Relaxed structures from a DFT study of Ca on Zr's site next to interstitial H in ZrO2 (P21/c)

They can include metastable forms, forms that only their symmetry keeps from distorting, and reference structures, such as a clean host or a free molecule. Many lattices were held, and may come from another functional. Learned potentials proposed many of the starting structures, and made any amorphous part.

A supercell with the defect (1 Ca, 1 H, 48 O and 23 Zr atoms, charge -1), relaxed in r2SCAN:
73
Lattice="-6.0151 5.2249 5.2704 -6.0151 -5.2249 5.2704 3.43 0 10.5114" pbc="T T T"
O -3.522 0.825 3.495
Zr -1.758 -0.243 3.746
Ca -4.831 -2.726 4.233
Zr -4.679 2.405 4.154
O -2.757 -1.871 4.378
O -1.116 1.247 5.174
O -0.545 -1.272 5.389
O -5.91 -1.155 5.446
O -5.737 3.956 5.371
O -3.937 1.764 6.09
O -3.928 -3.491 6.227
Zr -2.225 -2.419 6.346
Zr -2.198 2.825 6.383
Zr -5.119 0.242 6.783
Zr 0.04 0.203 6.796
O -3.366 -0.837 7.024
O -6.691 -3.87 7.838
O -6.688 1.342 7.78
O -1.546 1.339 7.789
O -6.164 -1.369 8.032
O -1.063 -1.35 7.999
O -6.197 3.87 8.003
O -4.374 0.848 8.729
O 0.778 0.857 8.721
O -9.348 0.951 8.707
O -4.385 -4.421 8.776
H -8.888 1.823 8.8
Zr -7.677 -0.31 9.012
Zr -2.634 -0.225 8.986
Zr 2.552 -0.186 8.998
Zr -5.543 2.398 9.434
Zr -5.527 -2.875 9.451
O -3.793 -1.77 9.693
O -8.946 -1.735 9.72
O -3.783 3.444 9.692
O -7.093 1.219 10.414
O -1.986 1.248 10.409
O -1.468 -1.276 10.614
O -6.616 -1.309 10.659
O -4.793 -3.491 11.364
O -4.786 1.741 11.353
O 0.301 1.784 11.37
Zr -3.048 -2.391 11.639
Zr -3.059 2.842 11.631
Zr -11.142 0.239 12.07
Zr -5.978 0.216 12.06
Zr -0.843 0.2 12.058
O -4.302 -0.896 12.333
O 0.921 -0.848 12.306
O -4.239 4.341 12.343
O -9.388 -0.878 12.35
O -2.418 -3.938 12.971
O -7.546 1.337 13.046
O -2.403 1.394 13.044
O -2.003 -1.238 13.174
O -7.068 -1.356 13.282
O -1.869 3.917 13.275
O -5.228 0.881 13.972
Zr -8.639 -0.224 14.258
Zr -3.506 -0.204 14.253
Zr -6.41 -2.845 14.697
Zr -6.403 2.41 14.677
O -4.689 -1.757 14.956
O -4.657 3.489 14.959
O -2.826 1.324 15.647
O -7.96 1.273 15.656
O -2.974 -4.027 15.771
O -7.501 -1.251 15.907
O -5.642 1.75 16.606
Zr -3.94 -2.413 16.894
Zr -3.901 2.853 16.865
Zr -6.845 0.233 17.293
O -5.117 -0.889 17.638

A supercell with the defect (1 Ca, 1 H, 48 O and 23 Zr atoms, charge -1), relaxed in HSE06:
73
Lattice="-6.0151 5.2249 5.2704 -6.0151 -5.2249 5.2704 3.43 0 10.5114" pbc="T T T"
O -3.509 0.847 3.468
Zr -1.758 -0.243 3.742
Ca -4.827 -2.724 4.234
Zr -4.677 2.403 4.154
O -2.767 -1.841 4.404
O -1.102 1.248 5.167
O -0.552 -1.276 5.398
O -5.749 3.952 5.379
O -5.923 -1.152 5.456
O -3.924 1.74 6.067
O -3.904 -3.522 6.204
Zr -2.227 -2.415 6.346
Zr -2.203 2.825 6.382
Zr -5.117 0.246 6.785
Zr 0.045 0.203 6.797
O -3.382 -0.861 7.049
O -6.677 -3.868 7.833
O -6.674 1.343 7.772
O -1.533 1.335 7.78
O -6.179 -1.365 8.044
O -1.073 -1.348 8.008
O -6.21 3.872 8.012
O -4.359 0.872 8.707
O 0.791 0.876 8.701
O -9.329 0.973 8.681
O -4.371 -4.397 8.755
H -8.875 1.838 8.783
Zr -7.684 -0.313 9.013
Zr -2.637 -0.227 8.985
Zr 2.548 -0.189 9.001
Zr -5.538 2.397 9.437
Zr -5.526 -2.876 9.455
O -8.958 -1.717 9.741
O -3.807 -1.748 9.718
O -3.796 3.466 9.716
O -7.08 1.221 10.404
O -1.973 1.249 10.4
O -1.481 -1.28 10.621
O -6.632 -1.308 10.666
O -4.782 -3.509 11.346
O -4.774 1.721 11.332
O 0.313 1.764 11.348
Zr -3.055 -2.388 11.639
Zr -3.064 2.843 11.632
Zr -11.136 0.242 12.073
Zr -5.975 0.218 12.06
Zr -0.841 0.202 12.059
O 0.908 -0.871 12.325
O -9.402 -0.904 12.375
O -4.32 -0.919 12.358
O -4.25 4.322 12.366
O -2.407 -3.942 12.959
O -7.532 1.334 13.04
O -2.39 1.395 13.034
O -2.019 -1.23 13.175
O -7.081 -1.356 13.29
O -1.882 3.919 13.283
O -5.214 0.903 13.948
Zr -8.643 -0.229 14.257
Zr -3.514 -0.207 14.252
Zr -6.405 -2.849 14.699
Zr -6.401 2.407 14.679
O -4.702 -1.738 14.978
O -4.669 3.507 14.979
O -7.949 1.272 15.647
O -2.816 1.325 15.638
O -2.967 -4.028 15.771
O -7.513 -1.254 15.915
O -5.63 1.726 16.582
Zr -3.945 -2.411 16.894
Zr -3.904 2.855 16.86
Zr -6.845 0.232 17.289
O -5.132 -0.91 17.661

A supercell with the defect (1 Ca, 1 H, 48 O and 23 Zr atoms, charge -1), relaxed in PBEsol:
73
Lattice="-6.0151 5.2249 5.2704 -6.0151 -5.2249 5.2704 3.43 0 10.5114" pbc="T T T"
O -3.514 0.825 3.489
Zr -1.75 -0.251 3.745
Zr -4.679 2.396 4.155
O -2.748 -1.893 4.369
O -1.111 1.246 5.172
O -0.551 -1.272 5.391
O -5.915 -1.156 5.445
O -5.741 3.954 5.373
O -3.93 1.754 6.08
O -3.914 -3.505 6.212
Zr -2.219 -2.416 6.349
Zr -2.197 2.833 6.382
Zr -5.123 0.249 6.782
Zr 0.039 0.211 6.797
O -3.374 -0.85 7.028
O -6.69 -3.872 7.837
O -6.68 1.344 7.777
O -1.543 1.338 7.786
O -6.17 -1.369 8.031
O -1.065 -1.351 8
O -6.197 3.871 8.006
O -4.364 0.857 8.717
O 0.785 0.865 8.713
O -9.329 0.973 8.689
O -4.376 -4.407 8.763
H -8.877 1.87 8.849
Zr -7.683 -0.31 9.009
Zr -2.632 -0.231 8.984
Zr 2.553 -0.195 9
Zr -5.542 2.391 9.436
Zr -5.532 -2.88 9.452
O -3.802 -1.759 9.703
O -8.953 -1.73 9.728
O -3.792 3.456 9.704
O -7.086 1.218 10.413
O -1.984 1.248 10.407
O -1.472 -1.275 10.615
O -6.621 -1.308 10.66
O -4.778 1.734 11.344
O -4.785 -3.498 11.356
O 0.306 1.775 11.361
Zr -3.047 -2.384 11.636
Zr -3.056 2.85 11.634
Zr -11.145 0.247 12.069
Zr -5.979 0.221 12.057
Zr -0.846 0.205 12.058
O -4.311 -0.908 12.344
O 0.915 -0.858 12.314
O -9.397 -0.888 12.36
O -4.248 4.332 12.354
O -2.418 -3.938 12.968
O -7.543 1.336 13.045
O -2.398 1.393 13.042
O -2.008 -1.238 13.173
O -7.072 -1.357 13.284
O -1.875 3.916 13.278
O -5.22 0.891 13.959
Zr -8.638 -0.232 14.259
Zr -3.509 -0.211 14.25
Zr -6.414 -2.852 14.698
Ca -1.406 -2.732 14.745
Zr -6.404 2.403 14.677
O -4.699 -1.749 14.966
O -4.664 3.497 14.968
O -2.825 1.321 15.645
O -7.958 1.274 15.654
O -2.975 -4.027 15.772
O -7.505 -1.249 15.91
O -5.634 1.74 16.59
Zr -3.943 -2.405 16.894
Zr -3.9 2.858 16.865
Zr -6.848 0.245 17.297
O -5.131 -0.899 17.649

A supercell with the defect (1 Ca, 1 H, 48 O and 23 Zr atoms, charge -1), relaxed in RPBE:
73
Lattice="-6.0151 5.2249 5.2704 -6.0151 -5.2249 5.2704 3.43 0 10.5114" pbc="T T T"
O -3.542 0.795 3.527
Zr -1.759 -0.247 3.748
Ca -4.835 -2.726 4.237
Zr -4.682 2.403 4.153
O -2.745 -1.897 4.353
O -1.13 1.245 5.18
O -0.537 -1.267 5.381
O -5.9 -1.151 5.441
O -5.724 3.963 5.364
O -3.955 1.796 6.12
O -3.949 -3.454 6.262
Zr -2.223 -2.416 6.347
Zr -2.194 2.829 6.383
Zr -5.119 0.246 6.783
Zr 0.035 0.207 6.795
O -3.348 -0.808 6.994
O -6.704 -3.868 7.844
O -6.698 1.345 7.784
O -1.558 1.344 7.796
O -6.15 -1.373 8.025
O -1.052 -1.354 7.991
O -6.184 3.868 7.996
O 0.76 0.828 8.746
O -9.365 0.929 8.735
O -4.402 -4.451 8.805
O -4.393 0.817 8.758
H -8.895 1.807 8.816
Zr -7.67 -0.313 9.01
Zr -2.631 -0.228 8.986
Zr 2.554 -0.188 8.996
Zr -5.546 2.396 9.434
Zr -5.528 -2.877 9.451
O -8.93 -1.761 9.691
O -3.774 -1.801 9.663
O -3.765 3.414 9.66
O -7.104 1.214 10.422
O -1.997 1.242 10.416
O -1.456 -1.272 10.609
O -6.602 -1.307 10.653
O -4.81 -3.462 11.392
O -4.804 1.771 11.38
O 0.286 1.808 11.397
Zr -3.045 -2.391 11.638
Zr -3.056 2.846 11.629
Zr -11.145 0.244 12.072
Zr -5.98 0.219 12.06
Zr -0.847 0.201 12.058
O -4.28 -0.865 12.3
O -9.368 -0.844 12.319
O 0.934 -0.824 12.283
O -4.224 4.368 12.313
O -2.428 -3.933 12.977
O -2.417 1.396 13.049
O -7.558 1.341 13.052
O -1.991 -1.246 13.172
O -7.053 -1.36 13.276
O -1.856 3.915 13.269
O -5.246 0.851 14.001
Zr -8.636 -0.227 14.257
Zr -3.502 -0.206 14.251
Zr -6.411 -2.848 14.699
Zr -6.405 2.407 14.676
O -4.668 -1.787 14.926
O -4.641 3.464 14.931
O -7.972 1.271 15.661
O -2.838 1.322 15.651
O -2.983 -4.029 15.774
O -7.49 -1.248 15.898
O -5.656 1.776 16.631
Zr -3.938 -2.409 16.895
Zr -3.899 2.857 16.865
Zr -6.846 0.238 17.293
O -5.101 -0.864 17.61
